Relaxed point defects in CuMg2InTe4 (I-4)

Each is one defect in a periodic cell, named by the atoms that it adds and removes. Nearby atoms may have rearranged, and its site needn't be the most stable one. Unless it was free, the lattice is the bulk crystal's, which may come from another functional.

Mg in place of one Te atom (Cu6In6Mg13Te23, charge -2), relaxed in r2SCAN+rVV10:
48
Lattice="3.167 -9.501 -6.3028 3.167 9.501 -6.3028 9.501 -3.167 6.3028" pbc="T T T"
In 6.287 2.829 -9.579
In 5.873 -3.223 -8.844
Te 8.164 -1.402 -7.954
Te 4.569 1.689 -7.552
Te 4.455 -5.66 -6.93
Cu 9.468 -2.991 -6.368
Mg 6.42 -0.01 -6.364
Mg 6.267 6.24 -6.252
Mg 12.545 0.154 -6.209
Cu 3.184 -3.475 -6.122
Cu 3.174 3.294 -6.102
Mg 6.699 -6.976 -5.823
Mg 4.042 -8.149 -5.459
Te 8.08 -4.686 -4.861
Te 4.784 -1.808 -4.881
Te 14.498 -4.404 -4.813
Te 8.028 1.714 -4.815
Te 11.002 -1.649 -4.746
Te 4.563 4.846 -4.617
Mg 6.222 -9.158 -3.539
Mg 6.32 3.267 -3.253
In 9.319 6.347 -3.265
In 3.343 -0.027 -3.23
In 9.607 -6.278 -3.102
Mg 6.364 -3.299 -3.11
Mg 12.755 -3.069 -3.088
In 9.512 0.069 -3.087
Mg 12.528 3.272 -3.027
Te 10.892 -10.996 -1.654
Te 7.794 -7.775 -1.585
Te 5.088 1.423 -1.576
Te 4.703 -4.869 -1.547
Te 7.952 -1.631 -1.462
Te 1.568 -1.404 -1.487
Te 7.778 4.866 -1.467
Te 11.415 -4.95 -1.423
Te 11.128 1.578 -1.328
Cu 12.107 6.036 -0.71
Cu 6.306 -6.279 -0.074
Mg 9.659 -3.282 0.016
Cu 6.522 -0.056 0.029
Mg 9.569 3.399 0.104
Te 4.784 -1.443 1.361
Te 7.804 -4.807 1.467
Te 7.998 1.541 1.531
Te 11.179 -1.515 1.557
Te 10.937 -7.766 1.71
Mg 9.622 0.02 3.272

Mg in place of one Te atom (Cu6In6Mg13Te23, charge +1, atomic moments summing to 0.4 μB), relaxed in r2SCAN+rVV10:
48
Lattice="3.167 -9.501 -6.3028 3.167 9.501 -6.3028 9.501 -3.167 6.3028" pbc="T T T"
Mg 6.448 0.367 -9.71
In 6.318 -3.352 -9.501
Mg 9.76 -0.191 -9.297
Te 4.758 1.748 -7.951
Te 7.846 -1.584 -7.837
Te 4.592 -4.633 -7.744
Cu 9.516 -3.057 -6.33
Mg 6.303 -6.174 -6.202
Mg 6.138 0.111 -6.205
Te 11.008 -1.573 -4.869
Te 4.708 4.589 -4.882
Te 8.032 -4.512 -4.809
Te 7.956 1.719 -4.829
Te 14.188 -4.689 -4.706
Te 4.634 -1.661 -4.733
In 4.229 -6.397 -4.052
In 9.517 -6.249 -3.167
In 9.472 0.05 -3.169
Mg 6.332 -3.127 -3.055
In 3.138 0.052 -3.095
Mg 6.295 3.134 -3.098
Mg 12.495 -3.03 -3.023
Te 4.846 -4.928 -1.598
Te 11.173 -11.124 -1.469
Te 7.848 -7.792 -1.493
Te 11.193 1.528 -1.498
Te 7.781 4.884 -1.497
Te 11.132 -4.79 -1.42
Te 1.526 -1.515 -1.397
Te 7.827 -1.429 -1.447
Te 4.748 1.572 -1.349
Cu 12.34 6.03 -0.173
Mg 3.236 -3.279 -0.08
Cu 12.647 -0.034 -0.05
Mg 9.42 3.133 -0.103
Mg 9.579 -9.385 0.043
Cu 6.324 -6.298 -0.004
Mg 9.439 -3.143 0.036
Cu 6.319 0.054 0.029
Cu 12.606 -6.279 0.066
Te 4.863 -1.562 1.438
Te 7.912 -4.927 1.516
Te 11.164 -1.488 1.469
Te 7.839 1.521 1.507
Te 11.351 -7.941 1.558
In 6.402 -3.23 3.139
Mg 9.522 0.004 3.14
Mg 9.661 -6.41 3.155

Mg in place of one Te atom (Cu6In6Mg13Te23, charge +3, atomic moments summing to 0.6 μB), relaxed in r2SCAN+rVV10:
48
Lattice="3.167 -9.501 -6.3028 3.167 9.501 -6.3028 9.501 -3.167 6.3028" pbc="T T T"
Mg 6.573 0.287 -9.683
In 6.222 -3.387 -9.506
Mg 10.382 -1.026 -8.459
Te 7.704 -1.571 -7.858
Te 4.606 1.695 -7.863
Te 4.546 -4.727 -7.732
Mg 6.644 -6.05 -6.569
Cu 9.52 -2.981 -6.418
Mg 6.168 0.126 -6.123
Te 10.983 -1.491 -4.934
Te 4.676 4.623 -4.877
Te 8.074 -4.506 -4.841
Te 4.63 -1.672 -4.772
Te 7.99 1.75 -4.848
Te 14.254 -4.632 -4.745
In 3.376 -6.333 -3.271
In 9.503 -6.353 -3.225
Mg 12.446 -3.077 -3.176
Mg 6.323 3.168 -3.16
Mg 6.337 -3.12 -3.134
In 3.148 0.045 -3.145
In 9.423 0.059 -3.148
Te 7.775 -7.853 -1.578
Te 7.793 4.98 -1.6
Te 11.087 -11.089 -1.509
Te 4.897 -4.816 -1.471
Te 11.154 -4.845 -1.529
Te 7.823 -1.487 -1.461
Te 4.887 1.477 -1.466
Te 11.149 1.56 -1.505
Te 1.557 -1.452 -1.38
Cu 12.292 6.062 -0.311
Mg 9.512 -3.175 -0.057
Mg 9.404 3.234 -0.142
Mg 9.567 -9.259 0.042
Cu 6.371 -6.338 -0.031
Cu 12.651 -6.258 -0.007
Mg 3.225 -3.164 0.048
Cu 12.589 0.039 -0.021
Cu 6.379 0.002 0.06
Te 7.984 -4.959 1.425
Te 11.162 -1.506 1.434
Te 7.894 1.538 1.432
Te 11.278 -7.758 1.541
Te 4.851 -1.462 1.534
In 6.483 -3.244 2.969
Mg 9.483 -0.031 3.084
Mg 9.604 -6.308 3.243

Mg in place of one Te atom (Cu6In6Mg13Te23, charge -1, atomic moments summing to 0.4 μB), relaxed in r2SCAN+rVV10:
48
Lattice="3.167 -9.501 -6.3028 3.167 9.501 -6.3028 9.501 -3.167 6.3028" pbc="T T T"
In 6.486 2.818 -9.445
In 5.8 -3.265 -8.977
Te 8.067 -1.516 -7.906
Te 4.631 1.675 -7.589
Te 4.431 -5.66 -6.988
Cu 9.483 -3.024 -6.345
Mg 6.406 -0.04 -6.306
Mg 12.534 0.114 -6.205
Cu 3.22 3.282 -6.158
Mg 6.23 6.288 -6.238
Cu 3.168 -3.485 -6.085
Mg 6.723 -6.778 -5.995
Mg 3.864 -8.097 -5.544
Te 8.099 -4.673 -4.805
Te 14.534 -4.314 -4.835
Te 4.767 -1.829 -4.85
Te 8.03 1.697 -4.802
Te 10.987 -1.663 -4.726
Te 4.573 4.83 -4.635
Mg 6.153 -9.244 -3.34
Mg 6.328 3.266 -3.252
In 9.278 6.363 -3.294
In 3.322 -0.029 -3.24
In 9.629 -6.313 -3.094
Mg 6.377 -3.267 -3.077
Mg 12.74 -3.083 -3.078
In 9.513 0.069 -3.065
Mg 12.577 3.214 -3.047
Te 10.869 -10.961 -1.723
Te 7.786 -7.769 -1.559
Te 5.081 1.41 -1.579
Te 4.749 -4.819 -1.463
Te 1.546 -1.387 -1.499
Te 7.784 4.871 -1.473
Te 11.418 -4.976 -1.404
Te 7.947 -1.614 -1.429
Te 11.149 1.577 -1.327
Cu 12.063 6.056 -0.787
Cu 6.325 -6.278 -0.023
Mg 9.656 -3.293 0.013
Cu 6.522 -0.036 0.044
Mg 9.614 3.438 0.08
Te 4.723 -1.361 1.368
Te 7.821 -4.806 1.5
Te 11.217 -1.517 1.501
Te 8.016 1.575 1.492
Te 11.017 -7.907 1.749
Mg 9.629 0.009 3.181

Mg in place of one Cu atom (Cu5In6Mg13Te24, charge +1), relaxed in r2SCAN+rVV10:
48
Lattice="3.167 -9.501 -6.3028 3.167 9.501 -6.3028 9.501 -3.167 6.3028" pbc="T T T"
In 6.382 -3.215 -9.399
Mg 9.556 -0.029 -9.415
In 6.289 3.219 -9.39
Te 4.654 -4.683 -7.765
Te 8.02 -1.648 -7.776
Te 4.653 1.655 -7.766
Mg 6.39 -6.291 -6.321
Cu 3.172 -3.16 -6.304
Cu 9.497 -3.155 -6.296
Mg 6.345 0.004 -6.3
Mg 12.624 0.036 -6.272
Cu 9.489 3.163 -6.301
Mg 6.349 6.292 -6.274
Te 8.011 -4.638 -4.807
Te 4.689 -1.681 -4.843
Te 11.003 -1.673 -4.821
Te 7.994 1.676 -4.823
Te 4.662 4.639 -4.827
Te 4.771 -7.913 -4.72
Te 14.228 -4.753 -4.726
Mg 6.334 -3.16 -3.154
In 3.228 0.047 -3.214
Mg 12.628 3.117 -3.209
Mg 6.338 3.159 -3.161
In 9.442 6.289 -3.206
In 9.505 -6.331 -3.146
Mg 12.61 -3.138 -3.107
In 9.486 -0.006 -3.149
Te 11.078 -11.058 -1.591
Te 1.576 -1.598 -1.593
Te 7.823 -7.824 -1.472
Te 4.857 -4.817 -1.47
Te 11.168 -4.833 -1.459
Te 7.818 -1.511 -1.477
Te 4.854 1.508 -1.477
Te 11.177 1.503 -1.487
Te 7.801 4.837 -1.479
Mg 9.455 3.129 -0.051
Mg 12.663 -12.66 -0.004
Mg 9.487 -3.172 -0.01
Cu 6.332 -0.012 -0.007
Cu 12.655 -0.003 -0.005
Te 11.175 -7.833 1.459
Te 7.83 -4.847 1.463
Te 4.811 -1.49 1.456
Te 11.148 -1.495 1.46
Te 7.816 1.492 1.463
Mg 9.531 0.054 3.093

In in place of one Te atom (Cu6In7Mg12Te23, charge +3), relaxed in r2SCAN+rVV10:
48
Lattice="3.167 -9.501 -6.3028 3.167 9.501 -6.3028 9.501 -3.167 6.3028" pbc="T T T"
In 7.018 0.564 -10.433
In 6.242 -3.337 -9.554
In 6.173 3.381 -9.24
Mg 10.125 -0.535 -8.916
Te 7.785 -1.562 -7.946
Te 4.599 -4.696 -7.753
Te 4.567 1.624 -7.812
Mg 6.701 -6.021 -6.634
Cu 9.44 -3.008 -6.439
Cu 3.201 -3.084 -6.315
Mg 6.275 0.078 -6.212
Mg 6.4 6.32 -6.237
Te 10.969 -1.578 -4.941
Te 8.023 1.708 -4.857
Te 4.686 4.613 -4.885
Te 14.202 -4.699 -4.798
Te 8.048 -4.515 -4.829
Te 4.663 -1.643 -4.798
In 9.563 -6.289 -3.232
Mg 6.332 -3.1 -3.155
Mg 12.485 -3.116 -3.217
In 9.49 0.027 -3.173
In 3.184 0.073 -3.168
Mg 6.37 3.162 -3.196
Te 7.772 4.941 -1.565
Te 11.173 -11.093 -1.467
Te 7.879 -7.744 -1.504
Te 4.927 -4.823 -1.454
Te 11.189 -4.819 -1.497
Te 7.861 -1.497 -1.492
Te 4.932 1.48 -1.487
Te 11.186 1.543 -1.529
Te 1.608 -1.465 -1.405
Mg 9.395 3.166 -0.191
Cu 12.387 6.055 -0.247
Mg 9.537 -9.384 0.038
Cu 6.386 -6.314 0.038
Mg 9.521 -3.161 -0.038
Cu 6.45 0.02 0.004
Cu 12.613 0.025 -0.031
Te 4.939 -1.486 1.445
Te 11.17 -1.487 1.439
Te 11.239 -7.748 1.47
Te 7.944 -4.87 1.471
Te 7.903 1.527 1.457
In 6.444 -3.212 3.103
Mg 9.522 -0.019 3.102
Mg 9.572 -6.276 3.214

In in place of one Te atom (Cu6In7Mg12Te23, charge -1, atomic moments summing to 0.9 μB), relaxed in r2SCAN+rVV10:
48
Lattice="3.167 -9.501 -6.3028 3.167 9.501 -6.3028 9.501 -3.167 6.3028" pbc="T T T"
In 6.323 -3.117 -9.413
Te 8.001 -1.59 -7.759
Te 4.71 -4.668 -7.725
Te 4.611 1.733 -7.699
Mg 6.477 -6.358 -6.35
Cu 3.145 -3.207 -6.251
Cu 9.5 -3.113 -6.29
Mg 6.263 0.038 -6.293
In 4.656 -8.197 -5.252
Te 8.016 1.684 -4.856
Te 8.022 -4.628 -4.799
Te 14.278 -4.616 -4.778
Te 4.69 -1.703 -4.801
Te 11.015 -1.638 -4.799
Te 4.643 4.714 -4.807
Mg 6.261 -9.41 -3.194
In 3.412 -6.651 -3.24
Mg 6.373 3.215 -3.222
In 9.509 -6.324 -3.129
Mg 6.31 -3.209 -3.093
Mg 12.673 -3.076 -3.072
In 3.198 0.003 -3.148
In 9.48 0.022 -3.128
Te 1.495 -1.588 -1.58
Te 4.97 1.497 -1.556
Te 11.137 -11.147 -1.474
Te 7.806 -7.819 -1.487
Te 4.789 -4.804 -1.454
Te 11.212 -4.837 -1.468
Te 7.85 -1.539 -1.457
Te 11.141 1.556 -1.459
Te 7.805 4.871 -1.494
Cu 12.51 6.109 -0.216
Mg 9.507 -9.435 0.036
Cu 6.334 -6.274 -0.022
Mg 9.534 -3.194 0.025
Mg 3.164 -3.149 0.003
Cu 6.373 -0.016 0.02
Mg 9.461 3.213 0.014
Cu 12.596 0.05 0.059
Te 11.208 -7.9 1.535
Te 7.842 -4.832 1.492
Te 11.133 -1.483 1.536
Te 4.783 -1.436 1.477
Te 7.862 1.488 1.515
Mg 9.504 -6.416 3.067
In 6.311 -3.116 3.109
Mg 9.524 0.019 3.224

In in place of one Te atom (Cu6In7Mg12Te23, charge -3), relaxed in r2SCAN+rVV10:
48
Lattice="3.167 -9.501 -6.3028 3.167 9.501 -6.3028 9.501 -3.167 6.3028" pbc="T T T"
In 5.923 -3.198 -8.928
Te 8.19 -1.327 -8.025
Te 4.596 1.714 -7.683
Te 4.598 -5.476 -6.976
Cu 9.526 -2.927 -6.47
Mg 6.418 0.026 -6.437
Mg 6.223 6.297 -6.305
Cu 3.15 3.251 -6.198
Cu 3.22 -3.396 -6.136
Mg 6.808 -6.802 -5.814
In 4.31 -8.039 -5.325
Te 14.24 -4.66 -4.897
Te 8.178 -4.56 -4.856
Te 4.8 -1.721 -4.887
Te 8.014 1.729 -4.867
Te 11.052 -1.622 -4.818
Te 4.54 4.831 -4.722
Mg 6.328 -9.061 -3.515
In 3.241 -6.513 -3.26
Mg 6.273 3.272 -3.326
Mg 12.783 -3.105 -3.181
In 3.269 -0.055 -3.177
In 9.509 0.047 -3.179
In 9.638 -6.226 -3.099
Mg 6.381 -3.235 -3.146
Mg 12.479 3.196 -3.145
Te 11.003 -11.22 -1.559
Te 1.482 -1.567 -1.618
Te 5.053 1.462 -1.595
Te 7.737 4.875 -1.588
Te 7.873 -7.746 -1.546
Te 4.775 -4.76 -1.502
Te 7.953 -1.588 -1.486
Te 11.428 -4.881 -1.417
Te 11.08 1.543 -1.404
Cu 12.454 6.115 -0.283
Cu 6.327 -6.268 -0.088
Mg 9.517 -9.423 -0.012
Mg 9.663 -3.227 0.018
Cu 6.473 -0.036 -0.015
Mg 9.376 3.26 0.002
Te 4.723 -1.399 1.31
Te 7.806 -4.77 1.421
Te 10.982 -7.786 1.632
Te 11.179 -1.476 1.573
Te 7.927 1.454 1.589
In 6.173 -3.067 2.99
Mg 9.578 -0.045 3.383

In in place of one Te atom (Cu6In7Mg12Te23, charge -2, atomic moments summing to 0.5 μB), relaxed in r2SCAN+rVV10:
48
Lattice="3.167 -9.501 -6.3028 3.167 9.501 -6.3028 9.501 -3.167 6.3028" pbc="T T T"
In 6.453 2.926 -9.535
In 6.18 -3.221 -9.173
Te 8.108 -1.402 -7.978
Te 4.596 1.707 -7.676
Te 4.779 -5.139 -7.309
Cu 9.51 -2.955 -6.426
Mg 6.354 0.009 -6.365
Mg 6.238 6.339 -6.329
Cu 3.232 -3.363 -6.194
Mg 6.795 -6.719 -5.895
In 4.357 -7.958 -5.412
Te 8.027 1.686 -4.865
Te 14.262 -4.68 -4.802
Te 8.151 -4.543 -4.818
Te 4.754 -1.722 -4.834
Te 11.046 -1.627 -4.809
Te 4.602 4.742 -4.77
Mg 6.287 -9.024 -3.501
Mg 6.35 3.234 -3.275
In 3.23 -0.036 -3.156
Mg 12.535 3.159 -3.198
In 9.6 -6.252 -3.099
Mg 6.348 -3.231 -3.106
Mg 12.728 -3.104 -3.124
In 9.497 0.018 -3.145
Te 1.445 -1.559 -1.604
Te 5.041 1.458 -1.599
Te 11.015 -11.215 -1.524
Te 7.842 -7.764 -1.521
Te 4.76 -4.78 -1.473
Te 7.92 -1.586 -1.458
Te 7.762 4.874 -1.533
Te 11.368 -4.884 -1.414
Te 11.109 1.545 -1.424
Cu 12.448 6.124 -0.215
Cu 6.318 -6.272 -0.064
Mg 9.514 -9.419 0.01
Mg 9.611 -3.243 0.031
Cu 6.431 -0.043 0.002
Mg 9.407 3.223 0.015
Cu 12.604 0.048 0.092
Te 7.786 -4.787 1.45
Te 4.687 -1.38 1.355
Te 11.078 -7.824 1.6
Te 11.142 -1.492 1.569
Te 7.897 1.455 1.575
In 6.174 -3.056 3.014
Mg 9.544 -0.039 3.348

In in place of one Cu atom (Cu5In7Mg12Te24, charge +2), loosely relaxed in r2SCAN+rVV10:
48
Lattice="3.167 -9.501 -6.3028 3.167 9.501 -6.3028 9.501 -3.167 6.3028" pbc="T T T"
In 6.331 0.004 -12.6
In 6.431 -3.236 -9.375
Mg 9.579 -0.068 -9.396
In 6.241 3.244 -9.356
Te 4.647 -4.665 -7.767
Te 8.016 -1.64 -7.757
Te 4.647 1.644 -7.748
Mg 6.403 -6.269 -6.36
Cu 9.487 -3.156 -6.29
Cu 3.169 -3.148 -6.304
Mg 6.341 0.005 -6.273
Cu 9.487 3.158 -6.308
Mg 12.603 0.059 -6.241
Mg 6.374 6.278 -6.239
Te 7.998 -4.638 -4.807
Te 4.676 -1.685 -4.831
Te 10.996 -1.671 -4.828
Te 8 1.681 -4.824
Te 4.664 4.629 -4.832
Te 4.779 -7.897 -4.697
Te 14.213 -4.768 -4.704
In 9.502 -6.325 -3.156
In 9.476 -0.007 -3.151
In 3.254 0.092 -3.236
Mg 12.583 3.098 -3.224
Mg 6.344 3.151 -3.162
In 9.424 6.232 -3.232
Mg 6.334 -3.153 -3.15
Mg 12.582 -3.097 -3.092
Te 11.069 -11.054 -1.607
Te 1.589 -1.608 -1.611
Te 7.823 -7.822 -1.486
Te 4.856 -4.82 -1.476
Te 11.176 -4.841 -1.476
Te 7.822 -1.512 -1.479
Te 4.863 1.504 -1.467
Te 11.178 1.492 -1.485
Te 7.789 4.838 -1.471
Mg 9.435 3.105 -0.087
Mg 9.495 -3.174 -0.034
Cu 6.351 -0.009 -0.012
Cu 12.653 -0.006 -0.004
Te 7.839 -4.852 1.436
Te 11.144 -1.497 1.449
Te 11.177 -7.814 1.461
Te 4.838 -1.485 1.457
Te 7.821 1.489 1.473
Mg 9.57 0.073 3.074

In in place of one Mg atom (Cu6In7Mg11Te24, charge -1), relaxed in r2SCAN+rVV10:
48
Lattice="3.167 -9.501 -6.3028 3.167 9.501 -6.3028 9.501 -3.167 6.3028" pbc="T T T"
In 6.338 -3.103 -9.505
In 6.263 3.171 -9.385
Te 4.666 -4.599 -7.785
Te 8.044 -1.645 -7.829
Te 4.642 1.673 -7.666
Cu 9.57 -3.224 -6.421
Cu 3.19 -3.096 -6.273
Cu 15.816 -3.135 -6.272
Mg 6.416 0.006 -6.291
Cu 3.148 3.259 -6.256
Mg 6.237 -6.219 -6.184
Te 8.3 1.607 -5.064
Te 11.085 -1.76 -4.889
Te 4.649 4.835 -4.91
Te 4.606 -7.961 -4.757
Te 8.022 -4.59 -4.825
Te 14.267 -4.615 -4.831
Te 4.689 -1.596 -4.772
In 9.581 -0.039 -3.266
In 5.917 2.536 -3.339
Mg 6.365 -9.469 -3.209
In 9.563 -6.316 -3.22
Mg 12.635 3.129 -3.198
Mg 6.335 -3.147 -3.148
Mg 12.699 -3.135 -3.104
In 9.436 6.202 -3.063
In 3.114 0.005 -3.036
Te 7.883 -7.796 -1.563
Te 7.677 4.606 -1.611
Te 11.149 -11.168 -1.484
Te 4.812 -4.76 -1.48
Te 11.176 -4.789 -1.47
Te 1.364 -1.546 -1.489
Te 7.878 -1.481 -1.533
Te 11.164 1.484 -1.527
Te 4.473 1.188 -0.903
Cu 6.473 -6.189 -0.126
Mg 9.499 3.205 -0.087
Mg 9.502 -9.478 -0.024
Mg 9.545 -3.092 0.022
Mg 3.178 -3.033 -0.013
Cu 6.489 -0.083 0.091
Te 11.171 -7.81 1.466
Te 7.895 -4.784 1.473
Te 11.197 -1.435 1.542
Te 7.951 1.505 1.468
Te 4.917 -1.54 1.563
Mg 9.508 0.005 3.21

In in place of one Mg atom (Cu16In17Mg31Te64, charge +1), relaxed in r2SCAN+rVV10:
128
Lattice="0 -12.6679 -12.6055 -12.6679 0 -12.6055 12.6679 0 -12.6055" pbc="T T T"
Te -1.703 -10.975 -33.017
Te -4.691 -10.989 -30.04
Te 1.675 -10.972 -30.002
Te -1.649 -8.002 -30.035
In -3.206 -12.622 -28.325
Mg -0.036 -9.469 -28.328
Te -7.826 -11.166 -26.693
Te -1.487 -11.164 -26.678
Te 4.844 -11.152 -26.685
Te -4.844 -7.838 -26.689
Te 1.498 -7.836 -26.687
Te -1.49 -4.828 -26.694
Cu 6.333 -12.665 -25.207
Mg -3.175 -9.494 -25.201
Mg 3.164 -9.498 -25.2
Cu -0.002 -6.333 -25.209
Cu 6.332 -6.334 -25.209
Te -11.157 -11.192 -23.743
Te -4.824 -11.185 -23.727
Te 1.513 -11.179 -23.726
Te 7.847 -11.17 -23.733
Te -7.851 -7.822 -23.733
Te -1.512 -7.819 -23.728
Te 4.821 -7.817 -23.73
Te -4.822 -4.848 -23.732
Te 1.52 -4.848 -23.733
Te -1.518 -1.478 -23.742
Mg -9.47 -12.634 -22.082
In -6.324 -9.488 -22.068
In -0.005 -9.505 -22.058
In 6.321 -9.503 -22.063
Mg -3.176 -6.341 -22.058
Mg 3.163 -6.343 -22.054
In -0.049 -3.203 -22.104
Mg -3.165 -12.666 -22.049
Te -8.002 -11.01 -20.385
Te -1.677 -11.006 -20.385
Te 4.653 -11 -20.388
Te -10.996 -7.993 -20.381
Te -4.657 -7.995 -20.379
Te 1.673 -7.999 -20.391
Te 8.015 -8 -20.396
Te -8.018 -4.673 -20.381
Te -1.679 -4.675 -20.38
Te 4.656 -4.666 -20.398
Te -4.674 -1.657 -20.385
Te 1.699 -1.697 -20.416
Mg -6.317 -12.666 -18.911
Cu -9.497 -9.501 -18.919
Cu -3.168 -9.505 -18.905
Cu 3.16 -9.502 -18.907
Cu 9.494 -9.489 -18.889
Mg -0.003 -6.354 -18.912
Mg -6.338 -6.335 -18.91
Mg 6.333 -6.334 -18.908
Cu -3.181 -3.169 -18.919
Cu 3.172 -3.18 -18.892
In 0.001 -0.003 -18.918
Te -4.679 -10.988 -17.425
Te 1.65 -10.989 -17.431
Te -7.997 -8.021 -17.418
Te -1.657 -8.019 -17.428
Te 4.679 -8.016 -17.435
Te -11.016 -4.651 -17.429
Te 1.646 -4.666 -17.432
Te 7.986 -4.652 -17.434
Te -4.679 -4.648 -17.417
Te -7.994 -1.68 -17.425
Te -1.679 -1.699 -17.4
Te 4.687 -1.679 -17.437
In 3.161 -12.663 -15.766
Mg -6.324 -9.5 -15.752
Mg 0 -9.503 -15.757
In -9.506 -6.321 -15.759
In -3.163 -6.344 -15.76
In 3.178 -6.343 -15.754
In 9.489 -6.323 -15.754
Mg -6.348 -3.165 -15.751
Mg 6.325 -9.492 -15.747
Mg 0.036 -3.197 -15.725
Mg 6.34 -3.172 -15.75
In 3.207 -0.043 -15.72
Te -1.495 -11.161 -14.092
Te -4.845 -7.833 -14.085
Te 1.487 -7.837 -14.089
Te -7.826 -4.832 -14.083
Te -1.5 -4.828 -14.083
Te 4.841 -4.826 -14.085
Te -11.176 -1.505 -14.092
Te -4.847 -1.513 -14.081
Te 1.483 -1.499 -14.075
Te 7.822 -1.498 -14.089
Mg -3.168 -9.502 -12.621
Mg 3.17 -9.496 -12.619
Cu -0.004 -6.335 -12.605
Cu 6.33 -6.333 -12.605
Mg -9.505 -3.166 -12.62
Mg -3.166 -3.168 -12.597
Mg 3.169 -3.172 -12.597
Mg 9.491 -3.172 -12.621
Cu -6.338 -0.002 -12.603
Cu -0.003 0 -12.586
Te -1.523 -7.822 -11.128
Te -4.823 -4.851 -11.126
Te 1.507 -4.848 -11.123
Te -7.849 -1.498 -11.127
Te -1.518 -1.49 -11.118
Te 4.817 -1.482 -11.123
In 0.042 -9.468 -9.496
Mg 3.17 -6.329 -9.454
In -6.319 -3.163 -9.459
In 0.002 -3.163 -9.451
In 6.318 -3.18 -9.463
Mg 9.465 -0.034 -9.475
Mg -3.164 -6.323 -9.449
Mg 3.162 0 -9.443
Te -1.676 -4.667 -7.784
Te -4.656 -1.663 -7.781
Te 1.673 -1.66 -7.779
Mg -0.002 -6.316 -6.306
Cu -3.166 -3.165 -6.302
Cu 3.162 -3.164 -6.3
Mg -0.002 0 -6.305
Mg 6.31 0 -6.305
Te -1.654 -1.679 -4.825
Mg -0.002 -3.163 -3.152
In -3.164 -0.002 -3.162
Cu -0.003 -0.001 -0.017

One Cu vacancy (Cu15In16Mg32Te64, charge -1), relaxed in r2SCAN+rVV10:
127
Lattice="0 -12.6679 -12.6055 -12.6679 0 -12.6055 12.6679 0 -12.6055" pbc="T T T"
Te -1.669 -11 -33.017
Te -4.676 -10.984 -30.037
Te 1.648 -10.99 -30.039
Te -1.655 -8.01 -30.033
In 3.169 -12.662 -28.371
Mg -6.341 -9.508 -28.353
Mg 0.002 -9.497 -28.359
In -3.153 -6.319 -28.356
Te -7.836 -11.165 -26.702
Te -1.494 -11.162 -26.691
Te 4.845 -11.161 -26.687
Te -4.842 -7.839 -26.694
Te 1.486 -7.832 -26.689
Te -1.493 -4.806 -26.68
Mg -9.527 -9.549 -25.165
Mg -3.173 -9.502 -25.21
Mg 3.165 -9.496 -25.216
Cu -0.005 -6.319 -25.203
Cu 6.328 -6.331 -25.206
Mg -3.144 -3.123 -25.16
Te -11.23 -11.221 -23.79
Te -1.441 -1.45 -23.79
Te -4.827 -11.185 -23.729
Te 1.513 -11.179 -23.728
Te 7.869 -11.18 -23.739
Te -7.85 -7.827 -23.737
Te -1.517 -7.821 -23.729
Te 4.818 -7.823 -23.724
Te -4.822 -4.846 -23.737
Te 1.511 -4.834 -23.722
Mg -9.558 -12.619 -22.097
In -12.613 -9.524 -22.095
In -6.344 -9.503 -22.062
In -0.006 -9.502 -22.058
In 6.349 -9.513 -22.075
Mg -9.497 -6.339 -22.053
Mg -3.173 -6.329 -22.051
Mg 3.157 -6.324 -22.057
In -6.322 -3.166 -22.062
In -0.057 -3.142 -22.091
Mg -3.111 -0.045 -22.102
Mg -3.17 -12.667 -22.049
Te -8.021 -11.015 -20.394
Te -1.676 -11.012 -20.378
Te 4.66 -11.003 -20.388
Te -10.995 -7.98 -20.38
Te -4.661 -7.998 -20.388
Te 1.677 -7.999 -20.386
Te 8.009 -7.993 -20.388
Te -8.009 -4.67 -20.39
Te -1.676 -4.686 -20.379
Te 4.657 -4.671 -20.387
Te 1.668 -1.666 -20.408
Te -4.648 -1.649 -20.396
Mg 6.34 -12.666 -18.916
Cu -9.503 -9.499 -18.912
Cu -3.171 -9.503 -18.899
Cu 3.16 -9.51 -18.896
Cu 9.511 -9.504 -18.919
Mg -6.336 -6.334 -18.91
Mg -0.003 -6.342 -18.905
Mg 6.333 -6.333 -18.911
Cu -9.501 -3.168 -18.901
Cu -3.171 -3.167 -18.912
Cu 3.154 -3.164 -18.917
Mg -0.002 0.001 -18.939
Mg 6.325 -0.001 -18.915
Te -4.694 -10.994 -17.432
Te 1.657 -10.994 -17.405
Te -7.99 -8.012 -17.424
Te -1.647 -8.024 -17.419
Te 4.681 -8.013 -17.429
Te -4.682 -4.656 -17.425
Te 1.653 -4.659 -17.427
Te 7.986 -4.655 -17.426
Te -11.024 -4.644 -17.417
Te -7.976 -1.675 -17.435
Te -1.651 -1.678 -17.435
Te 4.674 -1.684 -17.429
Mg -6.329 -9.497 -15.751
In 3.153 -6.351 -15.751
In -9.501 -6.323 -15.761
In -3.169 -6.344 -15.764
Mg -6.343 -3.17 -15.751
Mg -0.002 -3.169 -15.754
In -3.169 -0.005 -15.766
In -3.14 -12.613 -15.729
Mg -0.049 -9.554 -15.705
Mg 6.34 -3.159 -15.745
Mg -12.622 -3.114 -15.702
In -9.529 -0.056 -15.733
Te 1.49 -7.864 -14.077
Te -4.844 -7.838 -14.077
Te -7.834 -4.821 -14.075
Te -1.489 -4.833 -14.087
Te 4.84 -4.83 -14.089
Te -4.846 -1.506 -14.084
Te 1.492 -1.505 -14.086
Te 7.834 -1.504 -14.092
Te -1.444 -11.239 -14.024
Te -11.229 -1.424 -14.025
Mg -3.123 -9.528 -12.663
Mg -9.554 -3.133 -12.658
Cu 0 -6.351 -12.603
Cu 6.331 -6.337 -12.606
Mg -3.168 -3.172 -12.611
Mg 3.171 -3.167 -12.606
Cu -6.351 -0.002 -12.607
Cu -0.002 -0.001 -12.603
Cu 6.348 -0.001 -12.604
Te -1.515 -7.833 -11.119
Te -4.823 -4.844 -11.121
Te 1.515 -4.85 -11.128
Te -7.873 -1.485 -11.13
Te -1.515 -1.49 -11.122
Te 4.824 -1.487 -11.122
Mg -3.159 -6.339 -9.453
In -6.35 -3.152 -9.469
In 0.007 -3.169 -9.455
Mg 3.169 -0.001 -9.443
Te -1.681 -4.666 -7.78
Te -4.662 -1.663 -7.781
Te 1.674 -1.656 -7.773
Mg -0.001 -6.325 -6.3
Cu -3.164 -3.157 -6.288
Mg -0.002 -0.001 -6.274
Te -1.66 -1.674 -4.797
